Relaxed structures: Fd-3m PrPt2(111) on P4mm PbTiO3(100)

3 cells of PrPt2(111) on 5 of PbTiO3(100), with [10-1] along [011]; the film is strained by +5.0% and −2.2% in the plane and −1.0% along its normal. The learned potential PET-MAD placed the film on the substrate, for up to three pairs of terminations. DFT then relaxed up to 6 Å on each side of the interface, with the rest of the substrate held and the rest of the film rigid, and the same atoms of each slab alone.

The interface (75 O, 25 Pb, 18 Pr, 36 Pt and 25 Ti atoms), relaxed in r2SCAN+rVV10:
179
Lattice="3.8953 4.1329 0 -11.686 8.2659 0 0 0 44.8" pbc="T T F"
O -1.95 2.581 6.857
O 1.945 2.581 6.857
Pb -3.886 3.959 6.869
Pb 0.01 3.959 6.869
O -5.845 6.714 6.857
O -1.95 6.714 6.857
Pb -7.781 8.092 6.869
Pb -3.886 8.092 6.869
O -5.845 10.847 6.857
Pb -7.781 12.225 6.869
Ti -1.944 2.214 8.705
Ti 1.951 2.214 8.705
O -0.002 2.579 8.737
O -5.849 4.572 8.718
O -1.954 4.572 8.718
O 1.941 4.572 8.718
Ti -5.839 6.347 8.705
Ti -1.944 6.347 8.705
O -7.793 6.712 8.737
O -3.898 6.712 8.737
O -0.002 6.712 8.737
O -9.745 8.704 8.718
O -5.849 8.704 8.718
Ti -5.839 10.479 8.705
O -7.793 10.844 8.737
O -1.951 2.558 10.709
O 1.944 2.558 10.709
Pb -3.887 4.118 10.733
Pb 0.008 4.118 10.733
O -5.847 6.691 10.709
O -1.951 6.691 10.709
Pb -7.783 8.251 10.733
Pb -3.888 8.251 10.733
O -5.847 10.824 10.709
Pb -7.783 12.384 10.733
Ti -1.948 2.231 12.643
Ti 1.948 2.231 12.643
O 0 2.543 12.643
O -5.843 4.576 12.643
O -1.948 4.576 12.643
O 1.948 4.576 12.643
Ti -5.843 6.364 12.643
Ti -1.948 6.364 12.643
O -7.791 6.676 12.643
O -3.895 6.676 12.643
O 0 6.676 12.643
O -9.738 8.709 12.643
O -5.843 8.709 12.643
Ti -5.843 10.496 12.643
O -7.791 10.808 12.643
Pb 0 0.016 14.591
O -1.948 2.542 14.591
O 1.948 2.542 14.591
Pb -3.895 4.149 14.591
Pb 0 4.149 14.591
O -5.843 6.676 14.591
O -1.948 6.676 14.591
Pb -7.791 8.282 14.591
Pb -3.895 8.282 14.591
O -5.843 10.808 14.591
Ti -1.948 2.231 16.539
Ti 1.948 2.231 16.539
O 0 2.543 16.539
O -5.843 4.576 16.539
O -1.948 4.576 16.539
O 1.948 4.576 16.539
Ti -5.843 6.364 16.539
Ti -1.948 6.364 16.539
O -7.791 6.676 16.539
O -3.895 6.676 16.539
O 0 6.676 16.539
O -9.738 8.709 16.539
O -5.843 8.709 16.539
Ti -5.843 10.496 16.539
O -7.791 10.808 16.539
Pb 0 0.016 18.486
O -1.948 2.542 18.486
O 1.948 2.542 18.486
Pb -3.895 4.149 18.486
Pb 0 4.149 18.486
O -5.843 6.676 18.486
O -1.948 6.676 18.486
Pb -7.791 8.282 18.486
Pb -3.895 8.282 18.486
O -5.843 10.808 18.486
Ti -1.936 2.26 20.436
Ti 1.958 2.279 20.438
Ti -5.851 6.361 20.407
Ti -1.952 6.382 20.442
O 0.015 2.568 20.462
O -5.891 4.563 20.456
O -1.946 4.583 20.478
O 1.944 4.593 20.465
O -7.795 6.703 20.45
O -3.919 6.673 20.463
O -0.004 6.69 20.489
O -9.684 8.741 20.485
O -5.857 8.717 20.489
Ti -5.844 10.508 20.451
O -7.77 10.86 20.477
Pb 0.052 0.076 22.258
Pb -3.876 4.125 22.313
Pb 0.011 4.201 22.286
Pb -7.834 8.238 22.285
Pb -3.875 8.258 22.277
O -1.914 2.595 22.404
O 1.975 2.613 22.413
O -5.906 6.653 22.376
O -1.995 6.72 22.412
O -5.793 10.849 22.437
Ti -5.854 6.292 24.254
O -7.668 11.161 24.31
Ti -1.966 2.448 24.383
Ti 2.056 2.608 24.385
O -1.936 4.525 24.442
Ti -1.938 6.412 24.431
O -0.008 6.659 24.423
O 0.076 2.528 24.546
O 1.923 4.66 24.462
O -7.857 6.396 24.525
O -3.973 6.526 24.547
O -5.952 8.469 24.499
Ti -5.906 10.306 24.451
O -5.915 4.472 24.576
O -9.388 9.357 25.427
Pr -0.009 0.538 26.025
Pr 0.025 4.501 26.24
Pr -3.928 4.472 26.277
Pr -3.928 8.388 26.284
Pr -7.507 7.933 26.403
Pt -6.071 10.551 27.01
Pt -1.907 6.497 27.064
Pt -1.982 2.468 27.201
Pr -9.19 10.326 27.757
Pt -5.993 6.649 28.951
Pt -0.048 2.517 29.11
Pt 1.83 4.609 29.103
Pt -11.142 8.087 29.086
Pt -5.38 3.958 29.157
Pt -0.802 5.3 29.208
Pt -3.418 6.013 29.194
Pt -8.575 7.339 29.207
Pt -6.704 9.351 29.277
Pr -2.755 3.242 30.373
Pr -4.053 8.725 30.45
Pr -9.254 10.044 30.913
Pt 0.302 4.088 31.341
Pt -4.965 5.52 31.344
Pt -6.276 11.028 31.372
Pr -0.615 0.835 31.843
Pr -1.914 6.345 31.843
Pr -7.107 7.723 31.843
Pt 1.336 2.933 33.522
Pt -1.257 3.629 33.528
Pt -3.858 4.31 33.522
Pt -6.451 5.007 33.528
Pt 0.699 5.692 33.533
Pt -4.495 7.07 33.533
Pt -9.689 8.447 33.533
Pt -5.156 9.821 33.522
Pt -7.75 10.517 33.528
Pr -0.617 0.829 35.233
Pr -1.915 6.339 35.233
Pr -7.109 7.717 35.233
Pt -2.779 3.134 35.706
Pt -4.078 8.645 35.706
Pt -9.272 10.023 35.706
Pr 0.229 3.965 36.858
Pr -4.964 5.343 36.858
Pr -6.263 10.853 36.858
Pt 0.863 1.203 37.849
Pt -1.704 1.889 37.85
Pt -0.436 6.713 37.849
Pt -3.003 7.399 37.85
Pt -5.629 8.091 37.849
Pt -8.197 8.777 37.85
Pt 2.846 3.345 37.878
Pt -2.348 4.722 37.878
Pt -7.542 6.1 37.878

The strained slab of Fd-3m PrPt2(111) alone (18 Pr and 36 Pt atoms), relaxed in r2SCAN+rVV10:
54
Lattice="3.8953 4.1329 0 -11.686 8.2659 0 0 0 25.6" pbc="T T F"
Pr -0.143 0.545 6.989
Pr -7.274 7.913 7.15
Pr -0.105 4.495 7.291
Pr -3.996 4.633 7.408
Pt -6.077 10.837 7.628
Pt -1.946 6.598 7.741
Pt -2.091 2.47 7.953
Pr -3.985 8.65 8.245
Pr -9.184 10.201 8.547
Pt -5.997 6.665 9.578
Pt -11.137 8.082 9.849
Pt -0.085 2.526 9.876
Pt 1.821 4.564 9.864
Pt -8.551 7.41 9.943
Pt -5.411 3.986 10.005
Pt -0.8 5.376 10.004
Pt -3.415 6.092 10.012
Pt -6.587 9.417 9.969
Pr -2.706 3.252 11.153
Pr -4.056 8.776 11.629
Pr -9.232 10.122 11.707
Pt 0.303 4.122 12.135
Pt -4.969 5.592 12.139
Pt -6.221 11.045 12.148
Pr -0.593 0.875 12.642
Pr -1.891 6.386 12.642
Pr -7.085 7.764 12.642
Pt 1.358 2.974 14.321
Pt -1.235 3.67 14.326
Pt -3.836 4.351 14.321
Pt -6.429 5.048 14.326
Pt 0.721 5.733 14.331
Pt -4.473 7.11 14.331
Pt -9.666 8.488 14.331
Pt -5.134 9.862 14.321
Pt -7.727 10.558 14.326
Pr -0.595 0.869 16.031
Pr -1.893 6.38 16.031
Pr -7.087 7.758 16.031
Pt -2.757 3.175 16.504
Pt -4.056 8.686 16.504
Pt -9.25 10.063 16.504
Pr 0.252 4.005 17.657
Pr -4.942 5.383 17.657
Pr -6.241 10.894 17.657
Pt 0.885 1.244 18.647
Pt -1.682 1.929 18.648
Pt -0.413 6.754 18.647
Pt -2.981 7.44 18.648
Pt -5.607 8.132 18.647
Pt -8.174 8.818 18.648
Pt 2.868 3.385 18.676
Pt -2.326 4.763 18.676
Pt -7.519 6.141 18.676

The interface (75 O, 25 Pb, 18 Pr, 36 Pt and 25 Ti atoms), relaxed in r2SCAN+rVV10:
179
Lattice="3.8953 4.1329 0 -11.686 8.2659 0 0 0 46.08" pbc="T T F"
O -1.95 2.581 6.928
O 1.945 2.581 6.928
Pb -3.886 3.959 6.939
Pb 0.01 3.959 6.939
O -5.845 6.714 6.928
O -1.95 6.714 6.928
Pb -7.781 8.092 6.939
Pb -3.886 8.092 6.939
O -5.845 10.847 6.928
Pb -7.781 12.225 6.939
Ti -1.944 2.214 8.776
Ti 1.951 2.214 8.776
O -0.002 2.579 8.808
O -5.849 4.572 8.789
O -1.954 4.572 8.789
O 1.941 4.572 8.789
Ti -5.839 6.347 8.776
Ti -1.944 6.347 8.776
O -7.793 6.712 8.808
O -3.898 6.712 8.808
O -0.002 6.712 8.808
O -9.745 8.704 8.789
O -5.849 8.704 8.789
Ti -5.839 10.479 8.776
O -7.793 10.844 8.808
O -1.951 2.558 10.78
O 1.944 2.558 10.78
Pb -3.887 4.118 10.804
Pb 0.008 4.118 10.804
O -5.847 6.691 10.78
O -1.951 6.691 10.78
Pb -7.783 8.251 10.804
Pb -3.888 8.251 10.804
O -5.847 10.824 10.78
Pb -7.783 12.384 10.804
Ti -1.948 2.231 12.714
Ti 1.948 2.231 12.714
O 0 2.543 12.714
O -5.843 4.576 12.714
O -1.948 4.576 12.714
O 1.948 4.576 12.714
Ti -5.843 6.364 12.714
Ti -1.948 6.364 12.714
O -7.791 6.676 12.714
O -3.895 6.676 12.714
O 0 6.676 12.714
O -9.738 8.709 12.714
O -5.843 8.709 12.714
Ti -5.843 10.496 12.714
O -7.791 10.808 12.714
Pb 0 0.016 14.661
O -1.948 2.542 14.661
O 1.948 2.542 14.661
Pb -3.895 4.149 14.661
Pb 0 4.149 14.661
O -5.843 6.676 14.661
O -1.948 6.676 14.661
Pb -7.791 8.282 14.661
Pb -3.895 8.282 14.661
O -5.843 10.808 14.661
Ti -1.948 2.231 16.609
Ti 1.948 2.231 16.609
O 0 2.543 16.609
O -5.843 4.576 16.609
O -1.948 4.576 16.609
O 1.948 4.576 16.609
Ti -5.843 6.364 16.609
Ti -1.948 6.364 16.609
O -7.791 6.676 16.609
O -3.895 6.676 16.609
O 0 6.676 16.609
O -9.738 8.709 16.609
O -5.843 8.709 16.609
Ti -5.843 10.496 16.609
O -7.791 10.808 16.609
Pb 0 0.016 18.557
O -1.948 2.542 18.557
O 1.948 2.542 18.557
Pb -3.895 4.149 18.557
Pb 0 4.149 18.557
O -5.843 6.676 18.557
O -1.948 6.676 18.557
Pb -7.791 8.282 18.557
Pb -3.895 8.282 18.557
O -5.843 10.808 18.557
Ti -1.94 2.302 20.483
Ti 1.969 2.298 20.488
O 0.029 2.6 20.547
O -5.88 4.537 20.546
O 1.965 4.62 20.547
Ti -5.877 6.358 20.485
Ti -1.957 6.396 20.501
O -3.917 6.638 20.542
O -7.821 6.662 20.528
Ti -5.848 10.476 20.5
O -7.777 10.872 20.546
O -1.904 4.57 20.576
O 0.015 6.685 20.578
O -5.858 8.68 20.558
O -9.722 8.762 20.623
Pb 0.092 0.129 22.33
Pb -0.01 4.358 22.252
Pb -3.924 8.277 22.31
O -1.863 2.551 22.517
O 1.974 2.691 22.507
Pb -3.998 4.207 22.499
O -5.924 6.562 22.471
O -1.936 6.675 22.488
Pb -7.891 8.227 22.522
O -5.851 10.772 22.522
Ti 2.058 2.466 24.33
Ti -1.928 2.559 24.34
Ti -5.925 6.325 24.327
O -3.969 6.524 24.435
Ti -2.028 6.471 24.4
Ti -5.902 10.326 24.41
O -5.955 4.439 24.501
O -1.841 4.555 24.507
O 0.061 6.617 24.512
O -5.964 8.507 24.509
O -9.666 8.954 24.462
O -7.886 6.362 24.556
O -7.721 10.987 24.559
O 0.134 2.674 24.77
O 2.124 4.801 24.791
Pr -3.988 8.428 25.986
Pr 0.267 0.448 26.104
Pr 0.035 4.741 26.087
Pt -2.419 6.629 27.904
Pt -5.875 10.214 27.924
Pt -2.019 3.857 28.127
Pt -7.887 8.093 28.102
Pt -8.505 10.757 28.108
Pt 0.608 2.925 28.236
Pt -4.483 4.754 28.198
Pt 2.37 5.176 28.297
Pt -7.06 5.549 28.313
Pr -5.139 7.505 29.446
Pr -0.125 5.962 29.603
Pr -10.385 8.611 29.604
Pt -7.292 9.647 30.248
Pt -0.967 2.74 30.333
Pt -2.215 8.125 30.266
Pr -3.161 5.004 30.822
Pr 2.1 3.554 30.857
Pr -8.186 6.425 30.861
Pt 0.161 1.52 32.476
Pt -2.433 2.216 32.482
Pt -0.477 4.279 32.487
Pt -5.67 5.657 32.487
Pt -1.138 7.03 32.476
Pt -3.731 7.727 32.482
Pt -6.332 8.408 32.476
Pt -8.925 9.104 32.482
Pt -6.969 11.167 32.487
Pr 2.11 3.593 34.155
Pr -3.084 4.971 34.155
Pr -8.277 6.349 34.155
Pt -0.06 5.855 34.693
Pt -5.254 7.233 34.693
Pt -10.447 8.611 34.693
Pr -0.938 2.594 35.278
Pr -2.236 8.104 35.278
Pr -7.43 9.482 35.278
Pt 1.663 1.899 36.889
Pt -3.531 3.277 36.889
Pt 3.604 3.981 36.882
Pt 1.006 4.655 36.895
Pt -1.59 5.359 36.882
Pt -4.188 6.033 36.895
Pt -6.783 6.736 36.882
Pt -9.381 7.41 36.895
Pt -4.829 8.788 36.889
Pr -0.923 2.75 38.778
Pr -2.222 8.26 38.778
Pr -7.416 9.638 38.778
Pt 2.096 3.419 39.086
Pt -3.097 4.796 39.086
Pt -8.291 6.174 39.086

The strained slab of Fd-3m PrPt2(111) alone (18 Pr and 36 Pt atoms), relaxed in r2SCAN+rVV10:
54
Lattice="3.8953 4.1329 0 -11.686 8.2659 0 0 0 25.6" pbc="T T F"
Pr -0.046 5.932 6.581
Pr -5.252 7.32 6.583
Pr -10.456 8.679 6.577
Pt -1.244 1.051 8.068
Pt 0.538 3.353 8.059
Pt -2.162 3.769 8.07
Pt -4.653 4.744 8.063
Pt -2.532 6.559 8.071
Pt -7.753 7.935 8.072
Pt -3.454 9.28 8.069
Pt -5.955 10.222 8.065
Pt -8.65 10.665 8.075
Pr -0.047 5.921 9.82
Pr -5.242 7.303 9.818
Pr -10.435 8.676 9.812
Pt -0.92 2.686 10.261
Pt -2.216 8.195 10.261
Pt -7.417 9.57 10.263
Pr 2.097 3.555 10.805
Pr -3.097 4.934 10.801
Pr -8.291 6.311 10.805
Pt 0.15 1.498 12.487
Pt -2.443 2.194 12.493
Pt -0.487 4.257 12.498
Pt -5.681 5.634 12.498
Pt -1.149 7.008 12.487
Pt -3.742 7.705 12.493
Pt -6.342 8.386 12.487
Pt -8.936 9.082 12.493
Pt -6.979 11.145 12.498
Pr 2.099 3.571 14.166
Pr -3.094 4.949 14.166
Pr -8.288 6.327 14.166
Pt -0.07 5.833 14.704
Pt -5.264 7.211 14.704
Pt -10.458 8.589 14.704
Pr -0.949 2.572 15.289
Pr -2.247 8.082 15.289
Pr -7.441 9.46 15.289
Pt 1.653 1.877 16.9
Pt -3.541 3.255 16.9
Pt 3.594 3.959 16.893
Pt 0.996 4.633 16.906
Pt -1.6 5.337 16.893
Pt -4.198 6.011 16.906
Pt -6.794 6.714 16.893
Pt -9.392 7.388 16.906
Pt -4.84 8.766 16.9
Pr -0.934 2.728 18.789
Pr -2.232 8.238 18.789
Pr -7.426 9.616 18.789
Pt 2.086 3.397 19.097
Pt -3.108 4.774 19.097
Pt -8.302 6.152 19.097

The interface (75 O, 25 Pb, 18 Pr, 36 Pt and 25 Ti atoms), relaxed in r2SCAN+rVV10:
179
Lattice="3.8953 4.1329 0 -11.686 8.2659 0 0 0 46.08" pbc="T T F"
O -1.95 2.581 6.977
O 1.945 2.581 6.977
Pb -3.886 3.959 6.988
Pb 0.01 3.959 6.988
O -5.845 6.714 6.977
O -1.95 6.714 6.977
Pb -7.781 8.092 6.988
Pb -3.886 8.092 6.988
O -5.845 10.847 6.977
Pb -7.781 12.225 6.988
Ti -1.944 2.214 8.824
Ti 1.951 2.214 8.824
O -5.849 4.572 8.838
O -1.954 4.572 8.838
O 1.941 4.572 8.838
Ti -5.839 6.347 8.824
Ti -1.944 6.347 8.824
O -9.745 8.704 8.838
O -5.849 8.704 8.838
Ti -5.839 10.479 8.824
O -0.002 2.579 8.856
O -7.793 6.712 8.856
O -3.898 6.712 8.856
O -0.002 6.712 8.856
O -7.793 10.844 8.856
O -1.951 2.558 10.829
O 1.944 2.558 10.829
O -5.847 6.691 10.829
O -1.951 6.691 10.829
O -5.847 10.824 10.829
Pb -3.887 4.118 10.853
Pb 0.008 4.118 10.853
Pb -7.783 8.251 10.853
Pb -3.888 8.251 10.853
Pb -7.783 12.384 10.853
Ti -1.948 2.231 12.763
Ti 1.948 2.231 12.763
O 0 2.543 12.763
O -5.843 4.576 12.763
O -1.948 4.576 12.763
O 1.948 4.576 12.763
Ti -5.843 6.364 12.763
Ti -1.948 6.364 12.763
O -7.791 6.676 12.763
O -3.895 6.676 12.763
O 0 6.676 12.763
O -9.738 8.709 12.763
O -5.843 8.709 12.763
Ti -5.843 10.496 12.763
O -7.791 10.808 12.763
Pb 0 0.016 14.71
O -1.948 2.542 14.71
O 1.948 2.542 14.71
Pb -3.895 4.149 14.71
Pb 0 4.149 14.71
O -5.843 6.676 14.71
O -1.948 6.676 14.71
Pb -7.791 8.282 14.71
Pb -3.895 8.282 14.71
O -5.843 10.808 14.71
Ti -1.948 2.231 16.658
Ti 1.948 2.231 16.658
O 0 2.543 16.658
O -5.843 4.576 16.658
O -1.948 4.576 16.658
O 1.948 4.576 16.658
Ti -5.843 6.364 16.658
Ti -1.948 6.364 16.658
O -7.791 6.676 16.658
O -3.895 6.676 16.658
O 0 6.676 16.658
O -9.738 8.709 16.658
O -5.843 8.709 16.658
Ti -5.843 10.496 16.658
O -7.791 10.808 16.658
Pb 0 0.016 18.606
O -1.948 2.542 18.606
O 1.948 2.542 18.606
Pb -3.895 4.149 18.606
Pb 0 4.149 18.606
O -5.843 6.676 18.606
O -1.948 6.676 18.606
Pb -7.791 8.282 18.606
Pb -3.895 8.282 18.606
O -5.843 10.808 18.606
Ti -1.98 2.174 20.524
Ti 1.95 2.281 20.546
O 1.901 4.522 20.546
Ti -5.81 6.376 20.532
Ti -1.943 6.379 20.549
Ti -5.789 10.567 20.533
O -0.039 2.498 20.575
O -5.83 4.603 20.584
O -1.936 4.593 20.617
O -7.757 6.749 20.575
O -3.88 6.706 20.584
O -0.001 6.698 20.553
O -9.768 8.729 20.584
O -5.812 8.77 20.606
O -7.792 10.801 20.61
Pb -11.533 8.405 22.424
Pb -7.617 8.5 22.379
O -2.014 2.444 22.507
O 1.851 2.467 22.542
Pb -0.149 4.017 22.529
Pb -3.832 4.114 22.528
O -1.907 6.705 22.535
O -5.812 6.765 22.515
Pb -3.875 8.32 22.548
O -5.809 10.907 22.5
Ti -2.042 1.848 24.396
Ti 2.048 2.308 24.427
Ti -5.812 6.414 24.389
Ti -1.94 6.395 24.422
O 0.021 6.702 24.416
O -9.902 8.671 24.354
Ti -5.64 10.819 24.382
O -3.855 6.705 24.48
O -5.68 9.011 24.495
O -0.262 2.257 24.597
O -1.797 4.654 24.64
O -7.827 10.613 24.589
O 1.588 4.189 24.736
O -5.875 4.626 24.679
O -7.658 7.001 24.677
Pr -7.286 8.838 26.333
Pt -10.123 8.73 26.441
Pr -0.37 3.751 26.478
Pt 0.394 6.583 26.484
Pt -4.726 7.285 26.53
Pr -5.693 4.501 27.054
Pt 2.067 2.349 28.493
Pt 1.516 5.167 28.605
Pt 0.176 0.281 28.657
Pt -2.977 3.741 28.726
Pt -1.114 5.924 28.678
Pt -6.316 7.104 28.675
Pt -8.954 7.78 28.68
Pt -4.352 9.141 28.666
Pt -3.709 6.441 28.819
Pr -7.008 9.932 30.003
Pr -0.387 3.006 30.102
Pr -5.621 4.387 30.384
Pt 2.539 3.855 30.791
Pt -7.804 6.655 30.838
Pt -2.554 5.254 30.881
Pr 0.468 6.129 31.352
Pr -4.822 7.608 31.387
Pr -9.996 8.894 31.35
Pt -0.879 1.327 33.04
Pt 1.06 3.397 33.035
Pt -1.54 4.078 33.029
Pt -4.134 4.775 33.035
Pt -6.734 5.456 33.029
Pt -2.177 6.837 33.04
Pt -7.371 8.215 33.04
Pt -5.432 10.285 33.035
Pt -8.032 10.966 33.029
Pr 0.412 6.148 34.723
Pr -4.782 7.525 34.723
Pr -9.976 8.903 34.723
Pt -0.459 2.898 35.269
Pt -5.653 4.276 35.269
Pt -6.951 9.786 35.269
Pr 2.558 3.771 35.742
Pr -2.636 5.148 35.742
Pr -7.83 6.526 35.742
Pt 0.47 1.615 37.527
Pt -2.09 2.587 37.498
Pt 0.049 4.476 37.499
Pt -5.145 5.854 37.499
Pt -0.828 7.126 37.527
Pt -3.388 8.097 37.498
Pt -6.022 8.504 37.527
Pt -8.582 9.475 37.498
Pt -6.443 11.365 37.499
Pr 2.519 4.134 39.015
Pr -2.675 5.511 39.015
Pr -7.869 6.889 39.015

The strained slab of Fd-3m PrPt2(111) alone (18 Pr and 36 Pt atoms), relaxed in r2SCAN+rVV10:
54
Lattice="3.8953 4.1329 0 -11.686 8.2659 0 0 0 25.92" pbc="T T F"
Pt 0.458 6.274 6.739
Pt -4.749 7.659 6.737
Pt -9.942 9.01 6.735
Pr -0.422 2.93 7.102
Pr -5.619 4.348 7.105
Pr -6.914 9.839 7.092
Pt 2.144 2.3 8.923
Pt -3.049 3.68 8.925
Pt 1.568 5.088 8.914
Pt -1.034 5.692 8.923
Pt -3.622 6.472 8.914
Pt -6.231 7.053 8.922
Pt -8.815 7.85 8.917
Pt -11.423 8.448 8.929
Pt -4.36 9.187 8.929
Pr -0.413 2.992 10.513
Pr -5.607 4.364 10.514
Pr -6.907 9.876 10.511
Pt 2.603 3.885 11.083
Pt -2.59 5.263 11.083
Pt -7.785 6.637 11.084
Pr 0.437 6.144 11.614
Pr -4.759 7.519 11.614
Pr -9.951 8.899 11.615
Pt -0.852 1.325 13.288
Pt 1.087 3.395 13.282
Pt -1.514 4.076 13.277
Pt -4.107 4.772 13.282
Pt -6.707 5.454 13.277
Pt -2.151 6.835 13.288
Pt -7.345 8.213 13.288
Pt -5.405 10.283 13.282
Pt -8.006 10.964 13.277
Pr 0.438 6.145 14.971
Pr -4.755 7.523 14.971
Pr -9.949 8.901 14.971
Pt -0.432 2.896 15.516
Pt -5.626 4.274 15.516
Pt -6.924 9.784 15.516
Pr 2.585 3.768 15.99
Pr -2.609 5.146 15.99
Pr -7.803 6.524 15.99
Pt -2.063 2.585 17.745
Pt 0.075 4.474 17.747
Pt -5.118 5.852 17.747
Pt -3.362 8.095 17.745
Pt -8.555 9.473 17.745
Pt -6.417 11.362 17.747
Pt 0.497 1.613 17.774
Pt -0.802 7.124 17.774
Pt -5.996 8.501 17.774
Pr 2.546 4.131 19.262
Pr -2.648 5.509 19.262
Pr -7.842 6.887 19.262
